Relaxed structures from a DFT study of Si substituting for Ti at the coincidence interface of C54 TiSi2(001) with Ta-terminated WC-type TaN(0001)

They can include metastable forms and reference structures, such as a clean host or a free molecule. Learned potentials proposed many of the starting structures, and made any amorphous part.

A periodic cell (N57Si85Ta76Ti41), relaxed in r2SCAN with the first 59 atoms held:
259
Lattice="11.873 4.1324 0 2.3153 12.3972 0 0.4343 0.3208 24.1686" pbc="T T T"
Si 9.677 5.184 0.043
Si 1.862 6.778 0.019
Si 11.534 9.243 0.044
Si 6.886 9.517 0.03
Si 9.254 13.651 0
Si 4.654 2.365 0.056
Si 4.646 5.151 0.074
Si 6.914 6.719 0.055
Si 11.966 6.687 0.053
Ti 7.105 4.066 0.214
Ti 4.449 7.797 0.209
Si 2.211 9.549 0.192
Ti 6.93 12.13 0.25
Si 11.642 14.684 0.176
Ti 2.358 3.856 0.275
Ti 9.185 8.05 0.252
Ti 11.47 12.011 0.262
Ti 2.332 12.211 0.251
Si 2.337 1.17 0.476
Si 9.191 10.695 0.472
N 4.454 2.196 20.539
N 1.575 2.393 20.547
N 8.96 4.377 20.502
N 6.085 4.59 20.497
N 3.201 4.788 20.518
N 10.556 6.762 20.51
N 7.686 6.989 20.485
N 4.837 7.207 20.481
N 1.982 7.398 20.511
N 12.201 9.172 20.499
N 9.325 9.377 20.541
N 6.466 9.595 20.469
N 3.54 9.807 20.475
N 8.063 11.978 20.526
N 5.159 12.203 20.525
N 12.563 14.166 20.527
N 9.671 14.342 20.477
N 14.159 16.542 20.509
N 10.945 11.767 20.552
Ta 7.452 3.585 21.884
Ta 4.952 8.907 21.865
Ta 6.556 11.261 21.943
Ta 8.157 13.649 21.947
Ta 4.6 3.892 22.011
Ta 1.677 4.059 21.974
Ta 11.893 5.793 21.985
Ta 8.993 6.063 21.969
Ta 6.201 6.26 21.992
Ta 3.402 6.442 21.974
Ta 10.73 8.451 21.969
Ta 7.803 8.623 21.984
Ta 2.095 9.028 22.011
Ta 12.369 10.837 21.98
Ta 3.634 11.432 21.972
Ta 11.091 13.462 21.982
Ta 12.641 15.888 22.016
Ta 2.965 1.464 22.104
Ta 9.436 11.041 22.095
Si 5.025 10.939 24.163
Ti 3.367 5.961 2.21
Ti 8.189 5.968 2.207
Si 8.255 3.22 2.303
Si 0.981 4.597 2.292
Si 5.758 4.564 2.284
Si 10.55 4.55 2.306
Si 10.57 7.344 2.267
Si 5.801 7.368 2.283
Si 3.302 8.702 2.297
Ti 5.73 10.095 2.284
Si 12.866 11.517 2.323
Ti 8.137 14.241 2.307
Ti 1.035 1.869 2.395
Si 3.493 3.2 2.386
Si 8.058 8.744 2.356
Ti 10.52 10.074 2.395
Si 3.428 11.497 2.381
Si 8.109 11.515 2.419
Si 5.774 12.833 2.428
Si 10.437 12.843 2.4
Ti 12.874 14.231 2.369
Si 3.34 4.605 4.445
Si 8.112 4.602 4.421
Ti 5.759 5.974 4.436
Ti 10.528 5.977 4.428
Si 3.412 7.349 4.416
Si 8.185 7.35 4.417
Si 5.697 8.697 4.424
Si 1.003 0.455 4.476
Ti 3.406 1.86 4.522
Si 1.057 3.277 4.505
Si 5.825 3.26 4.464
Si 10.468 8.681 4.489
Ti 3.355 10.083 4.462
Ti 8.107 10.102 4.491
Ti 12.871 10.11 4.47
Si 5.752 11.466 4.474
Si 10.505 11.503 4.496
Si 8.072 12.886 4.501
Si 12.823 12.857 4.481
Ti 10.476 14.272 4.486
Si 12.872 15.635 4.472
Ti 6.946 8.061 6.542
Si 2.168 2.583 6.643
Si 6.924 2.58 6.621
Ti 4.574 3.946 6.6
Ti 9.344 3.944 6.592
Si 2.249 5.341 6.647
Si 7.003 5.325 6.589
Si 11.75 5.362 6.569
Si 9.295 6.647 6.561
Si 4.51 6.666 6.588
Ti 2.193 8.054 6.571
Ti 11.698 8.084 6.642
Si 4.597 9.416 6.564
Si 9.351 9.466 6.588
Si 2.15 10.821 6.566
Si 6.901 10.841 6.581
Si 11.651 10.818 6.609
Ti 4.556 12.214 6.57
Ti 9.301 12.23 6.609
Si 6.97 13.613 6.63
Si 11.706 13.587 6.605
Si 6.936 9.48 8.636
Si 4.572 10.793 8.625
Si 2.273 1.187 8.698
Si 4.763 5.36 8.694
Si 1.966 6.729 8.718
Si 6.909 6.725 8.676
Ti 9.339 8.046 8.669
Si 2.186 9.48 8.664
Si 9.229 10.814 8.695
Si 11.625 14.949 8.745
Ti 14.004 16.372 8.665
Si 4.519 2.561 8.759
Ti 6.967 3.972 8.828
Si 9.377 5.328 8.767
Si 11.653 6.67 8.773
Ti 4.543 8.079 8.783
Si 11.694 9.5 8.786
Ti 6.928 12.215 8.765
Ti 11.634 12.216 8.761
Si 9.332 13.649 8.761
Ti 2.16 3.97 8.856
Si 3.376 6.064 10.445
Si 8.071 8.753 10.6
Si 3.474 11.596 10.572
Ti 1.155 1.888 10.821
Ti 8.005 6.085 10.811
Ti 5.763 10.139 10.807
Ti 10.362 10.098 10.842
Ti 8.053 14.445 10.845
Ti 13.015 14.411 10.802
Si 10.174 12.784 10.911
Si 8.404 3.258 10.994
Si 10.749 4.697 11.045
Si 10.344 7.241 11.012
Si 5.73 12.775 10.982
Si 3.38 3.26 11.073
Si 5.984 4.568 11.143
Si 5.852 7.583 11.108
Si 12.44 8.713 11.135
Si 3.418 9.076 11.098
Si 8.017 11.605 11.095
Si 12.496 11.943 11.13
Ta 3.655 11.428 13.125
Ta 3.003 1.48 13.249
Ta 3.345 6.402 13.166
Ta 7.811 8.637 13.151
Ta 11.055 13.45 13.231
Ta 7.434 3.646 13.318
Ta 4.633 3.811 13.282
Ta 1.778 3.989 13.306
Ta 11.946 5.781 13.3
Ta 9.137 6.047 13.271
Ta 6.228 6.208 13.259
Ta 10.73 8.416 13.306
Ta 4.936 8.838 13.279
Ta 1.998 8.997 13.253
Ta 12.342 10.687 13.275
Ta 9.459 11.032 13.29
Ta 6.546 11.268 13.295
Ta 8.205 13.572 13.348
Ta 12.599 15.797 13.261
N 3.231 4.782 14.734
N 7.718 6.973 14.699
N 4.82 7.16 14.707
N 1.96 7.358 14.713
N 9.325 9.355 14.717
N 6.443 9.571 14.699
N 3.542 9.787 14.69
N 10.957 11.743 14.719
N 5.157 12.187 14.705
N 12.554 14.128 14.727
N 14.157 16.508 14.702
N 4.492 2.163 14.757
N 1.592 2.367 14.753
N 8.964 4.359 14.754
N 6.088 4.578 14.761
N 10.588 6.757 14.769
N 12.23 9.092 14.763
N 8.059 11.937 14.772
N 9.681 14.354 14.759
Ta 7.825 8.634 16.147
Ta 4.939 8.845 16.146
Ta 3.669 11.453 16.139
Ta 2.975 1.443 16.18
Ta 7.477 3.627 16.184
Ta 4.592 3.841 16.185
Ta 1.718 4.051 16.188
Ta 11.967 5.795 16.18
Ta 9.086 6.026 16.174
Ta 6.208 6.245 16.162
Ta 3.332 6.448 16.153
Ta 10.706 8.41 16.188
Ta 2.063 9.056 16.155
Ta 12.329 10.796 16.173
Ta 9.445 11.017 16.182
Ta 6.553 11.236 16.17
Ta 11.059 13.406 16.172
Ta 8.174 13.625 16.195
Ta 12.666 15.803 16.169
N 4.468 2.176 17.638
N 1.593 2.39 17.638
N 8.973 4.357 17.621
N 6.088 4.576 17.622
N 3.211 4.788 17.627
N 10.585 6.749 17.63
N 7.705 6.974 17.612
N 4.824 7.184 17.603
N 1.952 7.397 17.615
N 12.207 9.14 17.632
N 9.322 9.363 17.625
N 6.443 9.577 17.604
N 3.556 9.796 17.599
N 10.943 11.747 17.628
N 8.059 11.963 17.631
N 5.167 12.186 17.619
N 12.556 14.139 17.619
N 9.676 14.354 17.628
N 14.166 16.53 17.617
Ta 4.942 8.86 19.04
Ta 2.966 1.459 19.1
Ta 7.469 3.633 19.062
Ta 4.585 3.849 19.082
Ta 1.707 4.067 19.085
Ta 11.958 5.81 19.082
Ta 9.083 6.032 19.07
Ta 6.202 6.248 19.058
Ta 3.329 6.458 19.066
Ta 10.701 8.427 19.081
Ta 7.825 8.648 19.06
Ta 2.062 9.074 19.067
Ta 12.325 10.814 19.078
Ta 9.445 11.032 19.098
Ta 6.556 11.252 19.066
Ta 3.671 11.468 19.061
Ta 11.058 13.417 19.077
Ta 8.17 13.635 19.078
Ta 12.665 15.813 19.075

A periodic cell (N57Si85Ta76Ti41), relaxed in r2SCAN with the first 59 atoms held:
259
Lattice="11.873 4.1324 0 2.3153 12.3972 0 0.4343 0.3208 24.1686" pbc="T T T"
Si 9.677 5.184 0.043
Si 1.862 6.778 0.019
Si 11.534 9.243 0.044
Si 6.886 9.517 0.03
Si 9.254 13.651 0
Si 4.654 2.365 0.056
Si 4.646 5.151 0.074
Si 6.914 6.719 0.055
Si 11.966 6.687 0.053
Ti 7.105 4.066 0.214
Ti 4.449 7.797 0.209
Si 2.211 9.549 0.192
Ti 6.93 12.13 0.25
Si 11.642 14.684 0.176
Ti 2.358 3.856 0.275
Ti 9.185 8.05 0.252
Ti 11.47 12.011 0.262
Ti 2.332 12.211 0.251
Si 2.337 1.17 0.476
Si 9.191 10.695 0.472
N 4.454 2.196 20.539
N 1.575 2.393 20.547
N 8.96 4.377 20.502
N 6.085 4.59 20.497
N 3.201 4.788 20.518
N 10.556 6.762 20.51
N 7.686 6.989 20.485
N 4.837 7.207 20.481
N 1.982 7.398 20.511
N 12.201 9.172 20.499
N 9.325 9.377 20.541
N 6.466 9.595 20.469
N 3.54 9.807 20.475
N 8.063 11.978 20.526
N 5.159 12.203 20.525
N 12.563 14.166 20.527
N 9.671 14.342 20.477
N 14.159 16.542 20.509
N 10.945 11.767 20.552
Ta 7.452 3.585 21.884
Ta 4.952 8.907 21.865
Ta 6.556 11.261 21.943
Ta 8.157 13.649 21.947
Ta 4.6 3.892 22.011
Ta 1.677 4.059 21.974
Ta 11.893 5.793 21.985
Ta 8.993 6.063 21.969
Ta 6.201 6.26 21.992
Ta 3.402 6.442 21.974
Ta 10.73 8.451 21.969
Ta 7.803 8.623 21.984
Ta 2.095 9.028 22.011
Ta 12.369 10.837 21.98
Ta 3.634 11.432 21.972
Ta 11.091 13.462 21.982
Ta 12.641 15.888 22.016
Ta 2.965 1.464 22.104
Ta 9.436 11.041 22.095
Si 5.025 10.939 24.163
Ti 3.344 5.897 2.219
Ti 8.167 5.902 2.21
Si 8.23 3.161 2.311
Si 0.959 4.531 2.297
Si 5.729 4.494 2.292
Si 10.522 4.482 2.31
Si 5.777 7.296 2.288
Si 10.55 7.278 2.266
Si 3.274 8.636 2.297
Ti 5.704 10.026 2.283
Si 12.842 11.45 2.326
Ti 8.113 14.176 2.314
Ti 1.011 1.798 2.397
Si 3.471 3.133 2.387
Si 8.037 8.672 2.357
Ti 10.493 10.007 2.394
Si 3.404 11.429 2.383
Si 8.081 11.447 2.424
Si 5.745 12.763 2.424
Si 10.418 12.775 2.41
Ti 12.847 14.167 2.375
Si 8.092 4.515 4.44
Ti 10.516 5.893 4.436
Si 3.389 7.257 4.429
Si 8.164 7.26 4.416
Si 5.672 8.612 4.42
Ti 3.39 1.77 4.519
Si 1.047 3.189 4.504
Si 5.816 3.175 4.499
Si 3.338 4.516 4.464
Ti 5.744 5.885 4.452
Si 10.453 8.6 4.486
Ti 3.329 10.001 4.465
Ti 8.087 10.013 4.49
Ti 12.853 10.024 4.474
Si 5.729 11.383 4.473
Si 10.48 11.414 4.503
Si 3.296 12.765 4.483
Si 8.052 12.797 4.509
Si 12.802 12.771 4.486
Ti 10.451 14.193 4.499
Si 12.855 15.558 4.487
Ti 6.902 7.921 6.53
Si 2.142 2.437 6.649
Ti 9.306 3.809 6.624
Si 2.203 5.167 6.623
Si 6.956 5.173 6.624
Si 11.723 5.235 6.587
Si 4.485 6.527 6.591
Si 9.253 6.517 6.555
Ti 2.149 7.912 6.586
Ti 11.663 7.941 6.628
Si 4.552 9.283 6.558
Si 9.313 9.32 6.587
Si 2.108 10.673 6.581
Si 6.866 10.708 6.574
Si 11.62 10.686 6.609
Ti 4.523 12.077 6.579
Ti 9.268 12.096 6.623
Si 6.945 13.473 6.632
Si 11.659 13.462 6.611
Ti 4.548 3.784 6.657
Si 9.197 14.806 6.694
Si 6.854 9.332 8.609
Si 4.49 10.635 8.637
Si 2.253 1.027 8.699
Si 2.085 6.529 8.738
Si 6.832 6.581 8.67
Ti 9.311 7.892 8.669
Si 2.177 9.317 8.688
Si 9.209 10.664 8.702
Ti 11.601 12.082 8.743
Ti 13.982 16.224 8.676
Si 4.587 5.219 8.765
Si 9.358 5.208 8.774
Si 11.655 6.562 8.796
Ti 4.496 7.927 8.759
Si 11.657 9.341 8.758
Ti 6.86 12.02 8.758
Si 11.581 14.791 8.763
Si 4.566 2.307 8.85
Ti 2.199 3.793 8.867
Ti 6.97 3.824 8.905
Si 9.232 13.434 8.88
Si 7.979 8.631 10.555
Si 3.39 11.389 10.605
Ti 1.182 1.724 10.815
Ti 7.991 6.031 10.807
Ti 10.289 9.868 10.822
Ti 5.694 10.008 10.806
Si 12.937 11.469 10.824
Ti 12.898 14.164 10.827
Ti 3.243 5.661 10.852
Si 6.118 2.405 10.956
Si 8.646 3.423 11.032
Si 10.849 4.589 11.045
Si 5.713 4.816 11.003
Si 10.361 7.152 11.036
Si 5.698 7.457 11.038
Si 12.566 8.754 11.046
Si 3.409 3.033 11.06
Si 3.373 8.467 11.076
Si 8.038 11.204 11.053
Si 10.598 12.434 11.056
Si 5.596 12.545 11.096
Ta 7.835 8.681 13.12
Ta 3.68 11.495 13.143
Ta 4.576 3.889 13.243
Ta 12.348 10.795 13.225
Ta 9.487 11.105 13.25
Ta 8.17 13.669 13.226
Ta 2.953 1.512 13.263
Ta 7.407 3.678 13.27
Ta 1.776 4.062 13.293
Ta 11.93 5.812 13.281
Ta 9.118 6.059 13.262
Ta 6.197 6.249 13.265
Ta 10.756 8.449 13.267
Ta 4.95 8.868 13.288
Ta 2.044 9.065 13.278
Ta 6.557 11.29 13.282
Ta 11.066 13.502 13.283
Ta 12.622 15.8 13.289
Ta 3.334 6.528 13.358
N 4.477 2.208 14.723
N 1.583 2.411 14.747
N 8.952 4.376 14.732
N 6.076 4.611 14.745
N 10.588 6.79 14.747
N 7.719 7.002 14.685
N 12.238 9.155 14.736
N 9.334 9.394 14.68
N 6.456 9.609 14.697
N 3.558 9.828 14.715
N 10.959 11.788 14.725
N 8.066 11.997 14.726
N 5.163 12.216 14.708
N 9.653 14.392 14.728
N 14.159 16.548 14.714
N 3.226 4.825 14.753
N 4.854 7.216 14.76
N 1.932 7.424 14.762
N 12.563 14.164 14.756
Ta 7.834 8.663 16.133
Ta 3.674 11.485 16.149
Ta 2.973 1.476 16.174
Ta 7.467 3.653 16.166
Ta 4.59 3.867 16.177
Ta 1.713 4.082 16.183
Ta 11.964 5.826 16.175
Ta 9.086 6.051 16.161
Ta 6.215 6.272 16.167
Ta 3.332 6.482 16.188
Ta 10.707 8.443 16.167
Ta 4.951 8.882 16.161
Ta 2.064 9.093 16.176
Ta 12.323 10.831 16.174
Ta 9.443 11.049 16.162
Ta 6.562 11.269 16.157
Ta 11.051 13.438 16.176
Ta 8.169 13.657 16.164
Ta 12.663 15.834 16.175
N 4.469 2.196 17.628
N 1.591 2.412 17.634
N 8.968 4.377 17.615
N 6.088 4.592 17.618
N 3.21 4.806 17.631
N 10.583 6.771 17.62
N 7.71 6.995 17.608
N 4.832 7.206 17.615
N 1.946 7.42 17.628
N 12.203 9.161 17.626
N 9.324 9.384 17.613
N 6.451 9.601 17.602
N 3.56 9.82 17.61
N 10.938 11.767 17.625
N 8.061 11.987 17.616
N 5.171 12.209 17.617
N 12.553 14.162 17.626
N 9.668 14.375 17.618
N 14.165 16.554 17.619
Ta 4.946 8.873 19.046
Ta 2.967 1.47 19.097
Ta 7.468 3.643 19.057
Ta 4.585 3.858 19.08
Ta 1.705 4.078 19.084
Ta 11.957 5.822 19.08
Ta 9.083 6.043 19.065
Ta 6.204 6.258 19.059
Ta 3.33 6.469 19.074
Ta 10.7 8.438 19.074
Ta 7.828 8.66 19.056
Ta 2.061 9.086 19.074
Ta 12.322 10.825 19.079
Ta 9.444 11.043 19.091
Ta 6.559 11.264 19.062
Ta 3.672 11.481 19.064
Ta 11.055 13.428 19.076
Ta 8.169 13.646 19.07
Ta 12.664 15.825 19.076

A periodic cell (N57Si85Ta76Ti41), relaxed in r2SCAN with the first 59 atoms held:
259
Lattice="11.873 4.1324 0 2.3153 12.3972 0 0.4343 0.3208 24.1686" pbc="T T T"
Si 9.677 5.184 0.043
Si 1.862 6.778 0.019
Si 11.534 9.243 0.044
Si 6.886 9.517 0.03
Si 9.254 13.651 0
Si 4.654 2.365 0.056
Si 4.646 5.151 0.074
Si 6.914 6.719 0.055
Si 11.966 6.687 0.053
Ti 7.105 4.066 0.214
Ti 4.449 7.797 0.209
Si 2.211 9.549 0.192
Ti 6.93 12.13 0.25
Si 11.642 14.684 0.176
Ti 2.358 3.856 0.275
Ti 9.185 8.05 0.252
Ti 11.47 12.011 0.262
Ti 2.332 12.211 0.251
Si 2.337 1.17 0.476
Si 9.191 10.695 0.472
N 4.454 2.196 20.539
N 1.575 2.393 20.547
N 8.96 4.377 20.502
N 6.085 4.59 20.497
N 3.201 4.788 20.518
N 10.556 6.762 20.51
N 7.686 6.989 20.485
N 4.837 7.207 20.481
N 1.982 7.398 20.511
N 12.201 9.172 20.499
N 9.325 9.377 20.541
N 6.466 9.595 20.469
N 3.54 9.807 20.475
N 8.063 11.978 20.526
N 5.159 12.203 20.525
N 12.563 14.166 20.527
N 9.671 14.342 20.477
N 14.159 16.542 20.509
N 10.945 11.767 20.552
Ta 7.452 3.585 21.884
Ta 4.952 8.907 21.865
Ta 6.556 11.261 21.943
Ta 8.157 13.649 21.947
Ta 4.6 3.892 22.011
Ta 1.677 4.059 21.974
Ta 11.893 5.793 21.985
Ta 8.993 6.063 21.969
Ta 6.201 6.26 21.992
Ta 3.402 6.442 21.974
Ta 10.73 8.451 21.969
Ta 7.803 8.623 21.984
Ta 2.095 9.028 22.011
Ta 12.369 10.837 21.98
Ta 3.634 11.432 21.972
Ta 11.091 13.462 21.982
Ta 12.641 15.888 22.016
Ta 2.965 1.464 22.104
Ta 9.436 11.041 22.095
Si 5.025 10.939 24.163
Ti 3.347 5.917 2.218
Ti 8.17 5.921 2.209
Si 8.232 3.178 2.309
Si 0.959 4.549 2.294
Si 5.733 4.517 2.288
Si 10.526 4.5 2.305
Si 5.781 7.318 2.288
Si 10.553 7.299 2.266
Si 3.277 8.652 2.295
Ti 5.705 10.047 2.285
Si 12.843 11.467 2.327
Ti 8.114 14.194 2.314
Ti 1.013 1.819 2.396
Si 3.471 3.154 2.391
Si 8.037 8.695 2.357
Ti 10.496 10.025 2.394
Si 3.405 11.448 2.382
Si 8.085 11.467 2.423
Si 5.749 12.784 2.429
Si 10.419 12.792 2.403
Ti 12.85 14.184 2.372
Si 8.083 4.541 4.437
Ti 5.736 5.912 4.449
Ti 10.502 5.918 4.426
Si 3.386 7.282 4.432
Si 8.155 7.289 4.419
Si 5.666 8.637 4.425
Si 0.976 0.387 4.478
Ti 3.378 1.8 4.53
Si 1.041 3.215 4.512
Si 5.799 3.204 4.479
Si 3.317 4.545 4.465
Si 10.44 8.622 4.487
Ti 3.328 10.025 4.458
Ti 8.078 10.045 4.495
Ti 12.844 10.046 4.475
Si 5.719 11.409 4.481
Si 10.474 11.437 4.498
Si 8.04 12.825 4.51
Si 12.803 12.793 4.481
Ti 10.443 14.212 4.489
Si 12.844 15.581 4.477
Ti 6.899 7.965 6.538
Si 6.878 2.474 6.639
Ti 4.532 3.842 6.631
Ti 9.316 3.856 6.621
Si 6.96 5.223 6.613
Si 11.727 5.279 6.572
Si 4.473 6.56 6.59
Si 9.263 6.561 6.556
Ti 2.15 7.947 6.587
Ti 11.653 7.976 6.632
Si 4.55 9.333 6.564
Si 9.305 9.368 6.588
Si 2.114 10.711 6.559
Si 11.625 10.727 6.6
Si 6.863 10.766 6.58
Ti 4.509 12.122 6.591
Ti 9.262 12.138 6.614
Si 11.662 13.497 6.593
Si 2.102 2.46 6.681
Si 2.187 5.206 6.656
Si 6.914 13.521 6.651
Si 6.833 9.393 8.61
Ti 13.954 16.233 8.646
Si 11.613 6.518 8.746
Si 6.826 6.618 8.678
Ti 9.311 7.941 8.684
Si 2.188 9.372 8.668
Si 4.498 10.679 8.658
Si 9.191 10.721 8.696
Ti 11.634 12.117 8.714
Si 2.122 1.031 8.821
Si 4.474 2.447 8.782
Ti 6.933 3.845 8.847
Si 9.317 5.236 8.794
Si 4.569 5.254 8.765
Si 2.064 6.594 8.77
Ti 4.49 7.963 8.764
Si 11.618 9.406 8.757
Ti 6.863 12.129 8.788
Si 9.332 13.508 8.783
Si 11.611 14.82 8.751
Ti 2.093 3.817 8.942
Si 7.927 8.679 10.548
Si 3.48 11.662 10.607
Ti 7.939 5.96 10.803
Ti 10.268 9.956 10.826
Ti 5.71 10.071 10.818
Ti 13.025 14.322 10.802
Si 10.641 4.664 10.949
Ti 3.283 5.786 10.86
Si 12.892 11.69 10.903
Si 10.397 12.622 10.909
Ti 8.149 14.363 10.86
Si 1.252 2.353 11.027
Si 8.47 3.116 11.024
Si 3.535 3.179 11.002
Si 5.718 4.627 11.015
Si 5.679 7.447 11.025
Si 9.981 7.39 11.115
Si 3.408 8.58 11.062
Si 12.612 9.09 11.082
Si 8.064 11.493 11.069
Si 5.899 12.684 11.067
Ta 7.85 8.642 13.119
Ta 3.005 1.513 13.216
Ta 11.977 5.786 13.211
Ta 9.139 6.047 13.248
Ta 6.193 6.228 13.243
Ta 3.692 11.437 13.163
Ta 11.038 13.503 13.22
Ta 12.634 15.817 13.241
Ta 7.383 3.67 13.272
Ta 4.591 3.874 13.268
Ta 1.778 4.079 13.29
Ta 10.784 8.462 13.272
Ta 4.956 8.862 13.289
Ta 2.02 9.043 13.255
Ta 12.355 10.791 13.26
Ta 9.484 11.086 13.271
Ta 6.557 11.252 13.313
Ta 3.337 6.519 13.384
Ta 8.166 13.596 13.371
N 4.474 2.193 14.748
N 1.6 2.403 14.721
N 8.955 4.369 14.716
N 10.612 6.771 14.719
N 7.727 6.983 14.678
N 9.345 9.374 14.684
N 6.464 9.579 14.705
N 3.554 9.811 14.71
N 10.956 11.778 14.726
N 5.171 12.201 14.708
N 12.554 14.159 14.719
N 9.674 14.384 14.741
N 14.166 16.535 14.683
N 6.075 4.598 14.754
N 3.225 4.817 14.773
N 4.858 7.202 14.764
N 1.93 7.423 14.773
N 12.253 9.15 14.751
N 8.067 11.95 14.775
Ta 7.84 8.645 16.135
Ta 3.676 11.476 16.143
Ta 2.974 1.462 16.17
Ta 7.476 3.647 16.166
Ta 4.591 3.859 16.188
Ta 1.719 4.071 16.185
Ta 11.972 5.815 16.153
Ta 9.097 6.039 16.151
Ta 6.22 6.262 16.165
Ta 3.334 6.476 16.197
Ta 10.716 8.427 16.165
Ta 4.952 8.868 16.162
Ta 2.063 9.089 16.17
Ta 12.325 10.826 16.183
Ta 9.448 11.032 16.177
Ta 6.562 11.251 16.174
Ta 11.056 13.432 16.167
Ta 8.174 13.644 16.192
Ta 12.668 15.827 16.155
N 4.467 2.189 17.635
N 1.593 2.403 17.628
N 8.974 4.371 17.608
N 6.092 4.587 17.62
N 3.211 4.799 17.636
N 10.591 6.761 17.612
N 7.715 6.985 17.606
N 4.835 7.199 17.617
N 1.948 7.418 17.631
N 12.207 9.153 17.627
N 9.329 9.372 17.615
N 6.453 9.589 17.606
N 3.56 9.814 17.606
N 10.942 11.764 17.628
N 8.063 11.975 17.63
N 5.171 12.202 17.618
N 12.555 14.159 17.618
N 9.675 14.37 17.623
N 14.166 16.549 17.609
Ta 4.946 8.869 19.046
Ta 2.966 1.466 19.097
Ta 7.471 3.641 19.057
Ta 4.587 3.855 19.083
Ta 1.706 4.073 19.084
Ta 11.959 5.818 19.074
Ta 9.086 6.038 19.061
Ta 6.207 6.254 19.06
Ta 3.331 6.466 19.077
Ta 10.702 8.432 19.073
Ta 7.83 8.654 19.057
Ta 2.062 9.084 19.072
Ta 12.324 10.821 19.082
Ta 9.446 11.038 19.096
Ta 6.559 11.259 19.067
Ta 3.671 11.478 19.062
Ta 11.057 13.426 19.076
Ta 8.171 13.643 19.077
Ta 12.666 15.822 19.07
